Relaxed surfaces of NaV2O4 (Pmmn)

Miller indices refer to the conventional cell with roughly a = 5.8 Å, b = 11.3 Å, c = 5.0 Å. A slab's termination, or an adsorbate's site, needn't be the most stable one. Unless it was free, the lattice is the bulk crystal's, which may come from another functional.

A (100) slab (8 Na, 32 O and 16 V atoms, net moment 24 μB), relaxed in r2SCAN+U with the first 34 atoms held:
56
Lattice="4.9484 0 0 0 11.267 0 0 0 26.8524" pbc="T T F"
V 0 0 9.207
O 3.281 1.046 9.172
O 3.281 4.587 9.172
V 0 5.633 9.207
O 1.667 6.68 9.242
O 1.667 10.221 9.242
V 2.391 0.112 10.703
O 0.862 1.101 10.703
Na 4.176 2.817 10.703
O 0.862 4.532 10.703
V 2.391 5.521 10.703
O 4.054 6.562 10.703
Na 2.621 8.45 10.703
O 4.054 10.339 10.703
V 0 0 12.198
O 3.281 1.046 12.233
O 3.281 4.587 12.233
V 0 5.633 12.198
O 1.667 6.68 12.163
O 1.667 10.221 12.163
O 0.895 0.928 13.693
Na 2.327 2.817 13.693
O 0.895 4.705 13.693
V 2.557 5.746 13.693
O 4.086 6.735 13.693
Na 0.773 8.45 13.693
O 4.086 10.166 13.693
V 2.557 11.155 13.693
V 0 0 15.188
O 3.281 1.046 15.154
O 3.281 4.587 15.154
V 0 5.633 15.188
O 1.667 6.68 15.223
O 1.667 10.221 15.223
O 3.442 1.018 6.121
O 1.409 10.377 6.156
V 4.901 0.125 6.409
O 1.275 4.818 7.314
Na 2.428 2.742 7.593
V 2.455 11.157 7.618
O 4.108 6.615 7.673
Na 0.578 8.488 7.658
O 4.123 10.228 7.667
O 0.818 1.074 7.759
V 2.565 5.753 7.896
V 2.382 0.121 16.501
O 4.129 6.708 16.635
O 0.837 0.98 16.721
Na 4.368 2.855 16.732
O 0.824 4.593 16.73
V 2.491 5.525 16.777
Na 2.519 8.377 16.805
O 3.667 10.453 17.091
V 0.045 5.759 17.985
O 3.536 4.746 18.241
O 1.502 6.654 18.273

A (100) slab (8 Na, 32 O and 16 V atoms, net moment 24 μB), relaxed in r2SCAN+U with the first 17 atoms held:
56
Lattice="4.9484 0 0 0 11.267 0 0 0 26.8524" pbc="T T F"
O 3.442 1.018 6.1
O 1.409 10.377 6.135
V 4.901 0.125 6.388
O 1.275 4.818 7.293
Na 2.428 2.742 7.573
Na 0.578 8.488 7.637
O 4.123 10.228 7.646
V 2.455 11.157 7.597
O 0.818 1.074 7.738
O 4.108 6.615 7.653
V 2.565 5.753 7.876
V 0 0 9.187
O 3.281 1.046 9.152
O 3.281 4.587 9.152
V 0 5.633 9.187
O 1.667 6.68 9.221
O 1.667 10.221 9.221
V 2.37 0.133 10.596
O 0.835 4.525 10.616
O 0.811 1.076 10.743
Na 4.166 2.805 10.684
O 4.073 6.575 10.653
Na 2.592 8.462 10.655
O 4.018 10.351 10.713
V 2.416 5.52 10.757
V 0.073 5.655 12.107
O 1.608 10.235 12.128
V 4.863 0.008 12.238
O 3.234 1.075 12.197
O 3.328 4.6 12.202
O 1.689 6.71 12.164
O 0.921 4.658 13.591
O 4.205 6.699 13.612
V 2.479 11.158 13.561
Na 2.34 2.816 13.684
V 2.585 5.732 13.726
Na 0.754 8.446 13.659
O 0.838 0.89 13.75
O 4.03 10.19 13.784
V 0.015 5.56 15.036
O 3.205 1.109 15.11
O 3.396 4.533 15.174
O 1.685 6.61 15.188
O 1.604 10.146 15.176
V 4.862 11.254 15.302
V 2.345 0.087 16.379
O 4.208 6.687 16.538
Na 2.645 8.376 16.536
O 0.845 4.526 16.567
Na 4.375 2.783 16.749
O 0.846 0.962 16.75
V 2.57 5.502 16.765
O 3.732 10.441 16.886
V 0.099 5.673 17.815
O 1.608 6.553 18.114
O 3.622 4.633 18.162

A (100) slab with H added as an adsorbate (1 H, 8 Na, 32 O and 16 V atoms, net moment 25 μB), relaxed in r2SCAN+U with the first 17 atoms held:
57
Lattice="4.9484 0 0 0 11.267 0 0 0 26.8524" pbc="T T F"
O 3.442 1.018 6.1
O 1.409 10.377 6.135
V 4.901 0.125 6.388
O 1.275 4.818 7.293
Na 2.428 2.742 7.573
Na 0.578 8.488 7.637
O 4.123 10.228 7.646
V 2.455 11.157 7.597
O 0.818 1.074 7.738
O 4.108 6.615 7.653
V 2.565 5.753 7.876
V 0 0 9.187
O 3.281 1.046 9.152
O 3.281 4.587 9.152
V 0 5.633 9.187
O 1.667 6.68 9.221
O 1.667 10.221 9.221
V 2.372 0.13 10.592
O 0.838 4.528 10.614
Na 2.605 8.449 10.626
O 0.81 1.068 10.75
Na 4.176 2.809 10.698
O 4.068 6.561 10.672
O 4.021 10.34 10.701
V 2.415 5.516 10.761
V 0.069 5.633 12.147
O 1.611 10.213 12.104
O 3.242 1.053 12.199
O 3.323 4.578 12.2
O 1.678 6.695 12.169
V 4.866 11.25 12.23
Na 0.754 8.403 13.536
V 2.487 11.119 13.549
O 0.899 4.614 13.605
O 0.842 0.849 13.747
Na 2.328 2.778 13.694
V 2.571 5.663 13.727
O 4.198 6.672 13.706
O 4.035 10.126 13.762
O 3.204 1.03 15.116
O 3.41 4.454 15.148
V 0.019 5.509 15.114
O 1.622 10.065 15.114
O 1.686 6.536 15.23
V 4.884 11.192 15.283
Na 3.092 8.316 15.862
V 2.357 11.225 16.364
Na 4.31 2.695 16.599
O 0.854 4.413 16.624
O 4.181 6.524 16.642
O 0.867 0.861 16.735
V 2.546 5.398 16.77
O 3.785 10.322 16.801
V 0.008 5.382 17.969
O 3.454 4.391 18.148
O 1.6 6.436 18.403
H 2.13 6.162 19.16

A (100) slab with H added as an adsorbate (1 H, 8 Na, 32 O and 16 V atoms, net moment 25 μB), relaxed in r2SCAN+U with the first 17 atoms held:
57
Lattice="4.9484 0 0 0 11.267 0 0 0 26.8524" pbc="T T F"
O 3.442 1.018 6.1
O 1.409 10.377 6.135
V 4.901 0.125 6.388
O 1.275 4.818 7.293
Na 2.428 2.742 7.573
Na 0.578 8.488 7.637
O 4.123 10.228 7.646
V 2.455 11.157 7.597
O 0.818 1.074 7.738
O 4.108 6.615 7.653
V 2.565 5.753 7.876
V 0 0 9.187
O 3.281 1.046 9.152
O 3.281 4.587 9.152
V 0 5.633 9.187
O 1.667 6.68 9.221
O 1.667 10.221 9.221
V 2.37 0.134 10.596
O 0.839 4.526 10.616
O 0.808 1.074 10.744
Na 4.172 2.81 10.686
O 4.075 6.57 10.658
Na 2.596 8.457 10.652
O 4.016 10.35 10.711
V 2.416 5.521 10.755
V 0.076 5.648 12.129
O 1.604 10.234 12.125
V 4.859 0.006 12.237
O 3.232 1.073 12.195
O 3.329 4.597 12.2
O 1.685 6.711 12.159
O 0.918 4.665 13.609
O 4.2 6.702 13.638
Na 0.754 8.436 13.633
V 2.475 11.154 13.559
O 0.831 0.887 13.748
Na 2.327 2.819 13.661
V 2.59 5.719 13.718
O 4.028 10.184 13.782
O 3.2 1.104 15.107
O 3.404 4.511 15.137
V 0.012 5.586 15.093
O 1.691 6.608 15.194
O 1.601 10.144 15.168
V 4.856 11.249 15.296
V 2.334 0.084 16.379
Na 2.716 8.371 16.414
Na 4.32 2.799 16.608
O 0.866 4.519 16.643
O 4.169 6.628 16.587
O 0.834 0.961 16.744
V 2.554 5.482 16.734
O 3.719 10.443 16.895
V 0.042 5.541 17.963
O 3.457 4.577 18.154
O 1.628 6.755 18.194
H 2.149 6.641 18.997

A (100) slab with H added as an adsorbate (1 H, 8 Na, 32 O and 16 V atoms, net moment 25 μB), relaxed in r2SCAN+U with the first 17 atoms held:
57
Lattice="4.9484 0 0 0 11.267 0 0 0 26.8524" pbc="T T F"
O 3.442 1.018 6.1
O 1.409 10.377 6.135
V 4.901 0.125 6.388
O 1.275 4.818 7.293
Na 2.428 2.742 7.573
Na 0.578 8.488 7.637
O 4.123 10.228 7.646
V 2.455 11.157 7.597
O 0.818 1.074 7.738
O 4.108 6.615 7.653
V 2.565 5.753 7.876
V 0 0 9.187
O 3.281 1.046 9.152
O 3.281 4.587 9.152
V 0 5.633 9.187
O 1.667 6.68 9.221
O 1.667 10.221 9.221
V 2.374 0.136 10.588
O 0.834 4.534 10.625
Na 2.616 8.444 10.615
O 0.809 1.074 10.744
Na 4.173 2.833 10.692
O 4.061 6.562 10.669
O 4.024 10.346 10.705
V 2.405 5.528 10.767
O 1.616 10.233 12.104
V 4.867 0.004 12.225
O 3.25 1.073 12.188
O 3.308 4.598 12.216
V 0.06 5.64 12.168
O 1.663 6.721 12.161
Na 0.76 8.426 13.476
V 2.495 11.141 13.541
O 0.872 4.611 13.615
O 0.851 0.873 13.741
Na 2.331 2.808 13.653
V 2.515 5.668 13.731
O 4.196 6.699 13.741
O 4.048 10.143 13.759
O 3.222 1.054 15.111
V 0.035 5.615 15.136
O 1.635 10.086 15.1
O 3.336 4.504 15.269
O 1.717 6.624 15.274
V 4.903 11.214 15.273
Na 3.194 8.369 15.662
V 2.378 11.238 16.352
Na 4.394 2.725 16.496
O 0.89 0.883 16.727
O 0.834 4.507 16.677
V 2.559 5.473 16.727
O 4.148 6.642 16.82
O 3.803 10.325 16.778
V 4.925 5.487 17.974
O 3.611 4.473 18.314
O 1.615 6.296 18.504
H 2.147 6.046 19.265

A (100) slab with H added as an adsorbate (1 H, 8 Na, 32 O and 16 V atoms, net moment 25 μB), relaxed in r2SCAN+U with the first 17 atoms held:
57
Lattice="4.9484 0 0 0 11.267 0 0 0 26.8524" pbc="T T F"
O 3.442 1.018 6.1
O 1.409 10.377 6.135
V 4.901 0.125 6.388
O 1.275 4.818 7.293
Na 2.428 2.742 7.573
Na 0.578 8.488 7.637
O 4.123 10.228 7.646
V 2.455 11.157 7.597
O 0.818 1.074 7.738
O 4.108 6.615 7.653
V 2.565 5.753 7.876
V 0 0 9.187
O 3.281 1.046 9.152
O 3.281 4.587 9.152
V 0 5.633 9.187
O 1.667 6.68 9.221
O 1.667 10.221 9.221
V 2.371 0.131 10.609
O 0.836 4.519 10.608
Na 2.597 8.47 10.642
O 0.819 1.088 10.735
Na 4.161 2.791 10.664
O 4.07 6.571 10.651
O 4.026 10.351 10.711
V 2.411 5.518 10.75
V 0.065 5.641 12.1
O 1.616 10.228 12.135
V 4.869 0.025 12.232
O 3.231 1.065 12.213
O 3.319 4.587 12.193
O 1.687 6.698 12.156
Na 2.343 2.79 13.635
O 0.912 4.642 13.58
O 4.193 6.693 13.604
Na 0.733 8.454 13.605
V 2.458 11.137 13.598
V 2.581 5.712 13.712
O 0.859 0.885 13.764
O 4.044 10.207 13.785
V 0.008 5.552 15.022
O 3.236 1.08 15.185
O 3.386 4.519 15.153
O 1.676 6.583 15.18
O 1.609 10.131 15.204
V 4.882 11.196 15.31
Na 2.605 8.334 16.378
V 2.304 0.168 16.49
O 0.841 4.496 16.539
O 4.191 6.652 16.547
Na 4.362 2.787 16.572
O 0.697 0.926 16.812
V 2.554 5.47 16.76
O 3.757 10.192 16.973
H 4.321 10.434 17.714
V 0.081 5.612 17.803
O 3.612 4.559 18.131
O 1.586 6.484 18.141

A (100) slab with H added as an adsorbate (1 H, 8 Na, 32 O and 16 V atoms, net moment 25 μB), relaxed in r2SCAN+U with the first 17 atoms held:
57
Lattice="4.9484 0 0 0 11.267 0 0 0 26.8524" pbc="T T F"
O 3.442 1.018 6.1
O 1.409 10.377 6.135
V 4.901 0.125 6.388
O 1.275 4.818 7.293
Na 2.428 2.742 7.573
Na 0.578 8.488 7.637
O 4.123 10.228 7.646
V 2.455 11.157 7.597
O 0.818 1.074 7.738
O 4.108 6.615 7.653
V 2.565 5.753 7.876
V 0 0 9.187
O 3.281 1.046 9.152
O 3.281 4.587 9.152
V 0 5.633 9.187
O 1.667 6.68 9.221
O 1.667 10.221 9.221
V 2.372 0.121 10.606
O 0.838 4.521 10.602
Na 2.613 8.457 10.603
Na 4.175 2.777 10.693
O 4.063 6.556 10.676
O 4.029 10.33 10.689
O 0.818 1.069 10.756
V 2.413 5.502 10.754
V 0.059 5.617 12.128
O 1.623 10.186 12.091
O 3.246 1.022 12.236
O 3.318 4.553 12.184
O 1.681 6.662 12.179
V 4.873 11.218 12.23
Na 0.756 8.391 13.47
O 0.891 4.557 13.566
V 2.477 11.07 13.58
Na 2.288 2.7 13.674
V 2.566 5.61 13.722
O 4.192 6.635 13.714
O 4.034 10.049 13.714
O 0.849 0.774 13.79
O 3.397 4.387 15.134
V 0.009 5.401 15.061
O 1.651 9.928 15.114
O 3.178 0.903 15.232
O 1.677 6.444 15.237
V 4.87 11.024 15.301
Na 3.272 8.183 15.575
V 2.438 10.969 16.435
Na 4.289 2.603 16.481
O 0.835 4.287 16.485
O 4.201 6.411 16.647
V 2.511 5.325 16.794
O 3.845 10.066 16.85
O 0.846 0.709 17.014
H 0.383 0.295 17.755
V 0.047 5.269 17.864
O 3.602 4.204 18.075
O 1.569 5.986 18.359

A (100) slab with H added as an adsorbate (1 H, 8 Na, 32 O and 16 V atoms, net moment 25 μB), relaxed in r2SCAN+U with the first 17 atoms held:
57
Lattice="4.9484 0 0 0 11.267 0 0 0 26.8524" pbc="T T F"
O 3.442 1.018 6.1
O 1.409 10.377 6.135
V 4.901 0.125 6.388
O 1.275 4.818 7.293
Na 2.428 2.742 7.573
Na 0.578 8.488 7.637
O 4.123 10.228 7.646
V 2.455 11.157 7.597
O 0.818 1.074 7.738
O 4.108 6.615 7.653
V 2.565 5.753 7.876
V 0 0 9.187
O 3.281 1.046 9.152
O 3.281 4.587 9.152
V 0 5.633 9.187
O 1.667 6.68 9.221
O 1.667 10.221 9.221
V 2.372 0.121 10.607
O 0.837 4.52 10.6
Na 2.611 8.458 10.624
Na 4.172 2.776 10.688
O 4.064 6.554 10.677
O 4.029 10.335 10.691
O 0.82 1.073 10.751
V 2.412 5.504 10.757
V 0.058 5.615 12.127
O 1.621 10.195 12.1
O 3.245 1.033 12.228
O 3.317 4.553 12.188
O 1.673 6.662 12.181
V 4.875 11.233 12.233
Na 0.731 8.399 13.513
O 0.886 4.561 13.569
V 2.481 11.086 13.58
Na 2.294 2.714 13.662
V 2.564 5.617 13.727
O 4.191 6.632 13.699
O 4.038 10.073 13.72
O 0.849 0.797 13.781
O 3.392 4.397 15.145
V 0.005 5.412 15.063
O 1.65 9.974 15.144
O 3.18 0.954 15.218
O 1.674 6.455 15.237
V 4.868 11.071 15.302
Na 3.2 8.218 15.682
V 2.438 11.048 16.435
Na 4.283 2.641 16.489
O 0.835 4.307 16.493
O 4.194 6.433 16.644
V 2.512 5.335 16.798
O 3.831 10.135 16.868
O 0.843 0.765 17.009
H 0.395 0.352 17.761
V 0.05 5.302 17.865
O 3.606 4.234 18.085
O 1.573 6.017 18.362

A (100) slab with H added as an adsorbate (1 H, 8 Na, 32 O and 16 V atoms, net moment 25 μB), relaxed in r2SCAN+U with the first 17 atoms held:
57
Lattice="4.9484 0 0 0 11.267 0 0 0 26.8524" pbc="T T F"
O 3.442 1.018 6.1
O 1.409 10.377 6.135
V 4.901 0.125 6.388
O 1.275 4.818 7.293
Na 2.428 2.742 7.573
Na 0.578 8.488 7.637
O 4.123 10.228 7.646
V 2.455 11.157 7.597
O 0.818 1.074 7.738
O 4.108 6.615 7.653
V 2.565 5.753 7.876
V 0 0 9.187
O 3.281 1.046 9.152
O 3.281 4.587 9.152
V 0 5.633 9.187
O 1.667 6.68 9.221
O 1.667 10.221 9.221
V 2.374 0.129 10.588
O 0.837 4.528 10.614
Na 2.617 8.437 10.605
Na 4.178 2.821 10.694
O 4.061 6.552 10.677
O 4.025 10.337 10.698
O 0.81 1.067 10.752
V 2.411 5.517 10.767
O 1.615 10.209 12.091
O 3.252 1.049 12.196
O 3.31 4.572 12.206
V 0.063 5.614 12.17
O 1.667 6.695 12.167
V 4.869 11.247 12.224
Na 0.761 8.393 13.454
V 2.495 11.102 13.537
O 0.874 4.568 13.601
O 0.852 0.833 13.747
Na 2.331 2.768 13.665
V 2.519 5.627 13.731
O 4.05 10.101 13.74
O 4.198 6.661 13.756
O 3.221 0.989 15.122
V 0.045 5.549 15.136
O 1.639 10.022 15.076
O 3.344 4.449 15.253
O 1.724 6.566 15.281
V 4.906 11.15 15.27
Na 3.266 8.288 15.564
V 2.382 11.15 16.346
Na 4.396 2.656 16.494
O 0.896 0.797 16.731
O 0.845 4.432 16.657
V 2.566 5.409 16.725
O 4.164 6.563 16.826
O 3.814 10.235 16.751
V 4.937 5.392 17.971
O 3.624 4.367 18.287
O 1.629 6.162 18.536
H 2.163 5.835 19.267

A (100) slab with H added as an adsorbate (1 H, 8 Na, 32 O and 16 V atoms, net moment 25 μB), relaxed in r2SCAN+U with the first 17 atoms held:
57
Lattice="4.9484 0 0 0 11.267 0 0 0 26.8524" pbc="T T F"
O 3.442 1.018 6.1
O 1.409 10.377 6.135
V 4.901 0.125 6.388
O 1.275 4.818 7.293
Na 2.428 2.742 7.573
Na 0.578 8.488 7.637
O 4.123 10.228 7.646
V 2.455 11.157 7.597
O 0.818 1.074 7.738
O 4.108 6.615 7.653
V 2.565 5.753 7.876
V 0 0 9.187
O 3.281 1.046 9.152
O 3.281 4.587 9.152
V 0 5.633 9.187
O 1.667 6.68 9.221
O 1.667 10.221 9.221
V 2.371 0.136 10.595
O 0.836 4.526 10.618
O 0.811 1.079 10.741
Na 4.169 2.814 10.681
O 4.073 6.571 10.655
Na 2.597 8.461 10.654
O 4.018 10.355 10.716
V 2.412 5.523 10.754
V 0.072 5.657 12.124
O 1.68 6.722 12.149
O 1.608 10.243 12.132
V 4.864 0.019 12.238
O 3.234 1.083 12.193
O 3.324 4.607 12.207
O 0.911 4.666 13.615
O 4.216 6.709 13.628
Na 0.749 8.452 13.647
V 2.478 11.17 13.56
Na 2.343 2.839 13.663
V 2.584 5.759 13.709
O 0.838 0.904 13.751
O 4.031 10.206 13.788
O 3.212 1.128 15.109
V 0.027 5.575 15.078
O 3.404 4.57 15.182
O 1.67 6.639 15.178
O 1.606 10.164 15.178
V 4.864 -0.001 15.302
V 2.349 0.107 16.378
Na 2.632 8.388 16.516
Na 4.404 2.824 16.642
O 0.85 4.574 16.616
O 4.171 6.685 16.592
V 2.523 5.537 16.733
O 0.847 0.973 16.758
O 3.726 10.457 16.897
V 0.126 5.818 17.947
O 3.627 4.44 18.247
O 1.747 6.599 18.15
H 3.068 4.488 19.029

A (100) slab (8 Na, 32 O and 16 V atoms, net moment 24 μB), relaxed in r2SCAN+U with the first 17 atoms held:
56
Lattice="4.9484 0 0 0 11.267 0 0 0 26.8524" pbc="T T F"
O 3.442 1.018 6.1
O 1.409 10.377 6.135
V 4.901 0.125 6.388
O 1.275 4.818 7.293
Na 2.428 2.742 7.573
Na 0.578 8.488 7.637
O 4.123 10.228 7.646
V 2.455 11.157 7.597
O 0.818 1.074 7.738
O 4.108 6.615 7.653
V 2.565 5.753 7.876
V 0 0 9.187
O 3.281 1.046 9.152
O 3.281 4.587 9.152
V 0 5.633 9.187
O 1.667 6.68 9.221
O 1.667 10.221 9.221
V 2.372 0.129 10.591
O 0.84 4.527 10.61
Na 2.616 8.442 10.6
Na 4.174 2.811 10.706
O 4.064 6.554 10.68
O 4.026 10.336 10.695
O 0.809 1.067 10.754
V 2.414 5.516 10.771
O 1.613 10.202 12.089
O 3.246 1.042 12.202
O 3.315 4.571 12.206
V 0.067 5.61 12.158
O 1.674 6.685 12.174
V 4.867 11.245 12.225
Na 0.756 8.395 13.452
V 2.49 11.09 13.541
O 0.88 4.564 13.59
O 0.844 0.82 13.749
Na 2.316 2.747 13.731
V 2.532 5.613 13.746
O 4.04 10.089 13.736
O 4.213 6.645 13.759
O 3.203 0.971 15.129
V 0.039 5.517 15.107
O 1.626 10.006 15.073
O 3.366 4.438 15.255
O 1.727 6.532 15.291
V 4.895 11.144 15.274
Na 3.242 8.288 15.589
V 2.366 11.125 16.355
O 0.895 4.31 16.505
Na 4.333 2.596 16.62
O 0.879 0.78 16.729
O 3.806 10.219 16.743
V 2.558 5.399 16.772
O 4.178 6.552 16.767
V 0.098 5.332 17.742
O 3.766 4.335 18.226
O 1.529 5.91 18.448
